Relaxed structures: Fm-3m HfN(100) on P63/mmc Hf(10-11)

9 cells of HfN(100) on 5 of Hf(10-11), with [01-2] along [4-51-3]; the film is strained by +2.5% and −3.0% in the plane and +0.3% along its normal. The learned potential PET-MAD placed the film on the substrate, for up to three pairs of terminations. DFT then relaxed up to 6 Å on each side of the interface, with the rest of the substrate held and the rest of the film rigid, and the same atoms of each slab alone.

The interface (104 Hf and 54 N atoms), relaxed in r2SCAN+rVV10:
158
Lattice="-7.9568 -5.7287 0 7.9568 -5.7287 0 0 0 38.4" pbc="T T F"
Hf 0.001 -10.298 7.304
Hf -4.773 -4.57 7.304
Hf -1.591 -4.57 7.304
Hf 1.592 -4.57 7.304
Hf 4.775 -4.57 7.304
Hf -3.187 -7.151 7.671
Hf -0.004 -7.151 7.671
Hf 3.179 -7.151 7.671
Hf -1.595 -1.422 7.671
Hf 1.587 -1.422 7.671
Hf -1.589 -9.029 9.555
Hf 1.594 -9.029 9.555
Hf -3.18 -3.3 9.555
Hf 0.003 -3.3 9.555
Hf 3.185 -3.3 9.555
Hf -4.777 -5.935 10.029
Hf -1.594 -5.935 10.029
Hf 1.588 -5.935 10.029
Hf 4.771 -5.935 10.029
Hf -0.003 -0.206 10.029
Hf -3.183 -7.723 12.042
Hf 0 -7.722 12.042
Hf 3.183 -7.723 12.042
Hf -1.591 -1.994 12.042
Hf 1.591 -1.994 12.042
Hf -6.365 -4.637 12.445
Hf -3.183 -4.637 12.445
Hf 0 -4.637 12.445
Hf 3.183 -4.637 12.445
Hf 6.365 -4.637 12.445
Hf -0.026 -0.695 14.128
Hf -1.594 -6.492 14.403
Hf -4.645 -6.472 14.509
Hf 1.496 -6.373 14.623
Hf 4.896 -6.402 14.614
Hf -0.109 -9.057 14.771
Hf 1.633 -3.374 14.795
Hf 3.166 -8.919 14.909
Hf -1.668 -3.583 14.891
Hf -3.235 -9.073 15.058
Hf -6.475 -5.211 16.365
Hf -0.074 -1.794 16.559
Hf 6.569 -4.954 17.23
Hf 1.263 -8.275 17.372
Hf -1.612 -7.016 17.44
Hf 3.139 -5.779 17.392
Hf -3.864 -4.948 17.374
Hf 0.228 -4.477 17.36
Hf 2.74 -2.037 17.377
Hf -2.631 -2.15 17.454
Hf -6.358 -5.163 19.423
Hf -0.137 -1.92 19.499
N 1.198 -8.636 19.748
Hf 3.372 -8.304 19.671
Hf 0.734 -6.4 19.679
N 7.324 -5.398 19.738
Hf -1.912 -4.508 19.667
N 0.27 -4.18 19.749
N 2.104 -1.671 19.74
Hf -1.012 -8.945 19.773
Hf -3.667 -7.062 19.802
N -1.488 -6.765 19.788
N 2.963 -6.042 19.794
Hf 5.138 -5.727 19.806
N -4.143 -4.822 19.755
Hf 2.495 -3.872 19.784
N -2.357 -2.252 19.773
N 4.709 -3.539 19.942
N 3.393 -8.31 21.946
N -6.342 -5.129 21.892
N -1.936 -4.497 21.941
N -0.155 -1.95 21.9
N -1.027 -8.952 21.988
Hf 1.195 -8.654 21.981
N -3.698 -7.034 22.006
Hf -1.472 -6.714 22.006
N 0.733 -6.406 21.962
Hf 2.934 -6.091 22.016
N 5.159 -5.771 21.999
Hf 7.385 -5.462 22.012
Hf -4.153 -4.803 21.964
Hf 0.265 -4.161 21.982
N 2.489 -3.853 21.992
Hf -2.349 -2.277 21.975
Hf 2.034 -1.609 21.993
Hf 4.717 -3.538 22.071
Hf -1.029 -8.958 24.258
N 1.174 -8.628 24.267
Hf 3.382 -8.319 24.259
Hf -3.697 -7.03 24.261
N -1.477 -6.717 24.283
Hf 0.73 -6.401 24.261
N 2.934 -6.09 24.288
Hf 5.156 -5.778 24.258
N 7.366 -5.454 24.283
Hf -6.347 -5.136 24.26
N -4.135 -4.81 24.26
Hf -1.924 -4.485 24.259
N 0.283 -4.176 24.267
Hf 2.485 -3.853 24.258
N 4.705 -3.535 24.329
N -2.366 -2.267 24.267
Hf -0.155 -1.942 24.259
N 2.05 -1.626 24.274
N -1.04 -8.949 26.523
Hf 1.171 -8.631 26.523
N 3.381 -8.312 26.523
N -3.692 -7.039 26.523
Hf -1.482 -6.721 26.523
N 0.729 -6.403 26.523
Hf 2.939 -6.085 26.523
N 5.149 -5.766 26.523
Hf 7.359 -5.448 26.523
N -6.344 -5.13 26.523
Hf -4.134 -4.811 26.523
N -1.924 -4.493 26.523
Hf 0.287 -4.175 26.523
N 2.497 -3.857 26.523
Hf 4.707 -3.538 26.523
Hf -2.366 -2.265 26.523
N -0.155 -1.947 26.523
Hf 2.055 -1.629 26.523
Hf -1.04 -8.949 28.774
N 1.172 -8.631 28.796
Hf 3.381 -8.312 28.774
Hf -3.692 -7.039 28.774
N -1.481 -6.721 28.796
Hf 0.728 -6.402 28.774
N 2.94 -6.085 28.796
Hf 5.149 -5.766 28.774
N 7.36 -5.448 28.796
Hf -6.344 -5.13 28.774
N -4.133 -4.812 28.796
Hf -1.924 -4.493 28.774
N 0.288 -4.175 28.796
Hf 2.497 -3.856 28.774
N 4.708 -3.539 28.796
N -2.365 -2.266 28.796
Hf -0.156 -1.947 28.774
N 2.056 -1.629 28.796
Hf 1.173 -8.63 30.936
Hf -1.479 -6.72 30.936
Hf 2.941 -6.084 30.936
Hf 7.362 -5.447 30.936
Hf -4.131 -4.811 30.936
Hf 0.289 -4.174 30.936
Hf 4.709 -3.537 30.936
Hf -2.363 -2.264 30.936
Hf 2.057 -1.628 30.936
N -1.037 -8.949 31.134
N 3.384 -8.313 31.134
N -3.689 -7.04 31.134
N 0.732 -6.403 31.134
N 5.152 -5.767 31.134
N -6.341 -5.13 31.134
N -1.921 -4.494 31.134
N 2.5 -3.857 31.134
N -0.153 -1.948 31.134

The strained slab of Fm-3m HfN(100) alone (54 Hf and 54 N atoms), relaxed in r2SCAN+rVV10:
108
Lattice="-7.9568 -5.7287 0 7.9568 -5.7287 0 0 0 25.6" pbc="T T F"
N 1.16 -8.634 7.101
N -1.493 -6.724 7.101
N 2.928 -6.088 7.101
N 7.348 -5.451 7.101
N -4.145 -4.815 7.101
N 0.276 -4.179 7.101
N 4.696 -3.542 7.101
N -2.377 -2.269 7.101
N 2.044 -1.632 7.101
Hf -1.051 -8.952 7.265
Hf 3.37 -8.316 7.265
Hf -3.703 -7.043 7.265
Hf 0.718 -6.406 7.265
Hf 5.138 -5.77 7.265
Hf -6.355 -5.133 7.265
Hf -1.935 -4.497 7.265
Hf 2.486 -3.86 7.265
Hf -0.166 -1.951 7.265
N -1.05 -8.953 9.358
N 3.37 -8.316 9.358
N -3.703 -7.042 9.358
N 0.718 -6.405 9.358
N 5.138 -5.769 9.358
N -6.355 -5.133 9.358
N -1.934 -4.497 9.358
N 2.486 -3.861 9.358
N -0.166 -1.95 9.358
Hf 1.16 -8.634 9.47
Hf -1.492 -6.725 9.47
Hf 2.928 -6.088 9.47
Hf 7.348 -5.451 9.47
Hf -4.145 -4.814 9.47
Hf 0.276 -4.178 9.47
Hf 4.696 -3.541 9.47
Hf -2.377 -2.269 9.47
Hf 2.044 -1.633 9.47
Hf -1.05 -8.952 11.625
Hf 3.37 -8.316 11.625
Hf -3.703 -7.043 11.625
Hf 0.718 -6.407 11.625
Hf 5.138 -5.77 11.625
Hf -6.355 -5.133 11.625
Hf -1.935 -4.496 11.625
Hf 2.486 -3.859 11.625
Hf -0.166 -1.951 11.625
N 1.16 -8.634 11.734
N -1.493 -6.724 11.734
N 2.928 -6.087 11.734
N 7.348 -5.451 11.734
N -4.145 -4.815 11.734
N 0.276 -4.179 11.734
N 4.696 -3.542 11.734
N -2.377 -2.268 11.734
N 2.044 -1.631 11.734
N -1.05 -8.952 13.924
Hf 1.16 -8.634 13.924
N 3.37 -8.316 13.924
N -3.703 -7.043 13.924
Hf -1.492 -6.724 13.924
N 0.718 -6.406 13.924
Hf 2.928 -6.088 13.924
N 5.138 -5.77 13.924
Hf 7.348 -5.451 13.924
N -6.355 -5.133 13.924
Hf -4.145 -4.815 13.924
N -1.934 -4.497 13.924
Hf 0.276 -4.178 13.924
N 2.486 -3.86 13.924
Hf 4.696 -3.542 13.924
Hf -2.377 -2.269 13.924
N -0.166 -1.95 13.924
Hf 2.044 -1.632 13.924
Hf -1.05 -8.952 16.175
N 1.161 -8.634 16.197
Hf 3.37 -8.316 16.175
Hf -3.703 -7.042 16.175
N -1.491 -6.725 16.197
Hf 0.718 -6.406 16.175
N 2.929 -6.088 16.197
Hf 5.138 -5.769 16.175
N 7.35 -5.452 16.197
Hf -6.355 -5.133 16.175
N -4.144 -4.815 16.197
Hf -1.935 -4.496 16.175
N 0.277 -4.179 16.197
Hf 2.486 -3.86 16.175
N 4.697 -3.542 16.197
N -2.375 -2.269 16.197
Hf -0.166 -1.95 16.175
N 2.045 -1.633 16.197
Hf 1.162 -8.633 18.338
Hf -1.49 -6.723 18.338
Hf 2.93 -6.087 18.338
Hf 7.351 -5.45 18.338
Hf -4.142 -4.814 18.338
Hf 0.278 -4.177 18.338
Hf 4.699 -3.541 18.338
Hf -2.374 -2.268 18.338
Hf 2.046 -1.631 18.338
N -1.047 -8.953 18.535
N 3.373 -8.316 18.535
N -3.7 -7.043 18.535
N 0.721 -6.407 18.535
N 5.141 -5.77 18.535
N -6.352 -5.134 18.535
N -1.932 -4.497 18.535
N 2.489 -3.861 18.535
N -0.163 -1.951 18.535
